Relaxed surfaces of Mn3GeAs2MgLi2 (Cmme)

Miller indices refer to the conventional cell with roughly a = 17.0 Å, b = 5.7 Å, c = 6.5 Å. A slab's termination, or an adsorbate's site, needn't be the most stable one. Unless it was free, the lattice is the bulk crystal's, which may come from another functional.

A (001) slab (8 As, 4 Ge, 8 Li, 4 Mg and 12 Mn atoms), relaxed in r2SCAN:
36
Lattice="5.656 0 0 -2.828 8.529 0 0 0 25.3942" pbc="T T F"
Li 4.242 2.76 7.272
Li 1.414 5.769 7.272
Mg 1.414 0 7.392
Ge 4.242 0 7.799
As 1.414 2.848 7.861
As -1.414 5.681 7.861
Mn 0 4.265 9.437
Mn 2.828 4.265 9.437
Mn -0.01 1.426 9.454
Mn 2.838 1.426 9.454
Mn 0.01 7.103 9.454
Mn 2.818 7.103 9.454
Ge 1.414 0 11.035
As 4.242 2.865 11.009
As 1.414 5.664 11.009
Mg 4.242 0 11.663
Li 1.414 2.817 11.722
Li -1.414 5.712 11.722
Mg 1.414 0 13.731
Li 4.242 2.817 13.672
Li 1.414 5.712 13.672
Ge 4.242 0 14.359
As 1.414 2.865 14.385
As -1.414 5.664 14.385
Mn 0.01 1.426 15.941
Mn 2.818 1.426 15.941
Mn -0.01 7.103 15.941
Mn 2.838 7.103 15.941
Mn 0 4.265 15.957
Mn 2.828 4.265 15.957
As 4.242 2.848 17.533
As 1.414 5.681 17.533
Ge 1.414 0 17.595
Mg 4.242 0 18.002
Li 1.414 2.76 18.122
Li -1.414 5.769 18.122
